Relaxed structures: CaPbSO6

In CaPbSO6, every Ca atom was replaced by Sr or Ba. Each began in the structure of CaPbSO6, and the atoms and the lattice relaxed within its symmetry.

CaPbSO6 (P312), relaxed in r2SCAN (our DFT code):
{"group": "P312", "cell": {"a": 5.135, "c": 4.879}, "sites": [["Ca", "1c", "1/3", "2/3", 0], ["O", "6l", 0.2664, 0.0022, 0.7048], ["Pb", "1f", "2/3", "1/3", 0.5], ["S", "1b", 0, 0, 0.5]]}

CaPbSO6 (P312), relaxed in vdW-DF2 (VASP):
{"group": "P312", "cell": {"a": 5.305, "c": 4.944}, "sites": [["Ca", "1c", "1/3", "2/3", 0], ["O", "6l", 0.266, 0.0012, 0.7096], ["Pb", "1f", "2/3", "1/3", 0.5], ["S", "1b", 0, 0, 0.5]]}

CaPbSO6 (P312), relaxed in WC (SIESTA):
{"group": "P312", "cell": {"a": 5.182, "c": 4.841}, "sites": [["Ca", "1c", "1/3", "2/3", 0], ["O", "6l", 0.2657, 0.0018, 0.711], ["Pb", "1f", "2/3", "1/3", 0.5], ["S", "1b", 0, 0, 0.5]]}

SrPbSO6 (P312), relaxed in vdW-DF2 (VASP):
{"group": "P312", "cell": {"a": 5.361, "c": 5.258}, "sites": [["O", "6l", 0.2652, 0.0069, 0.6979], ["Pb", "1f", "2/3", "1/3", 0.5], ["S", "1b", 0, 0, 0.5], ["Sr", "1c", "1/3", "2/3", 0]]}

SrPbSO6 (P312), relaxed in WC (SIESTA):
{"group": "P312", "cell": {"a": 5.229, "c": 5.176}, "sites": [["O", "6l", 0.2654, 0.0071, 0.6984], ["Pb", "1f", "2/3", "1/3", 0.5], ["S", "1b", 0, 0, 0.5], ["Sr", "1c", "1/3", "2/3", 0]]}

BaPbSO6 (P312), relaxed in r2SCAN (our DFT code):
{"group": "P312", "cell": {"a": 5.218, "c": 5.599}, "sites": [["Ba", "1c", "1/3", "2/3", 0], ["O", "6l", 0.2658, 0.0113, 0.6799], ["Pb", "1f", "2/3", "1/3", 0.5], ["S", "1b", 0, 0, 0.5]]}

BaPbSO6 (P312), relaxed in vdW-DF2 (VASP):
{"group": "P312", "cell": {"a": 5.407, "c": 5.64}, "sites": [["Ba", "1c", "1/3", "2/3", 0], ["O", "6l", 0.2646, 0.0113, 0.6855], ["Pb", "1f", "2/3", "1/3", 0.5], ["S", "1b", 0, 0, 0.5]]}

BaPbSO6 (P312), relaxed in WC (SIESTA):
{"group": "P312", "cell": {"a": 5.269, "c": 5.537}, "sites": [["Ba", "1c", "1/3", "2/3", 0], ["O", "6l", 0.2649, 0.0109, 0.6862], ["Pb", "1f", "2/3", "1/3", 0.5], ["S", "1b", 0, 0, 0.5]]}

SrPbSO6 (P312), held on the lattice of CaPbSO6, relaxed in r2SCAN (our DFT code):
{"group": "P312", "cell": {"a": 5.135, "c": 4.879}, "sites": [["O", "6l", 0.2662, 0.0085, 0.7034], ["Pb", "1f", "2/3", "1/3", 0.5], ["S", "1b", 0, 0, 0.5], ["Sr", "1c", "1/3", "2/3", 0]]}

SrPbSO6 (P312), held on the lattice of CaPbSO6, relaxed in PBEsol (our DFT code):
{"group": "P312", "cell": {"a": 5.138, "c": 4.861}, "sites": [["O", "6l", 0.2657, 0.0078, 0.7055], ["Pb", "1f", "2/3", "1/3", 0.5], ["S", "1b", 0, 0, 0.5], ["Sr", "1c", "1/3", "2/3", 0]]}

SrPbSO6 (P312), held on the lattice of CaPbSO6, relaxed in vdW-DF2 (VASP):
{"group": "P312", "cell": {"a": 5.305, "c": 4.944}, "sites": [["O", "6l", 0.2654, 0.0081, 0.7076], ["Pb", "1f", "2/3", "1/3", 0.5], ["S", "1b", 0, 0, 0.5], ["Sr", "1c", "1/3", "2/3", 0]]}

SrPbSO6 (P312), held on the lattice of CaPbSO6, relaxed in HSE06 (our DFT code):
{"group": "P312", "cell": {"a": 5.106, "c": 4.907}, "sites": [["O", "6l", 0.2668, 0.0092, 0.7002], ["Pb", "1f", "2/3", "1/3", 0.5], ["S", "1b", 0, 0, 0.5], ["Sr", "1c", "1/3", "2/3", 0]]}

SrPbSO6 (P312), held on the lattice of CaPbSO6, relaxed in HISS+SOC (our DFT code):
{"group": "P312", "cell": {"a": 5.068, "c": 4.885}, "sites": [["O", "6l", 0.2674, 0.01, 0.6984], ["Pb", "1f", "2/3", "1/3", 0.5], ["S", "1b", 0, 0, 0.5], ["Sr", "1c", "1/3", "2/3", 0]]}

SrPbSO6 (P312), held on the lattice of CaPbSO6, relaxed in WC (SIESTA):
{"group": "P312", "cell": {"a": 5.183, "c": 4.842}, "sites": [["O", "6l", 0.2656, 0.0084, 0.7096], ["Pb", "1f", "2/3", "1/3", 0.5], ["S", "1b", 0, 0, 0.5], ["Sr", "1c", "1/3", "2/3", 0]]}
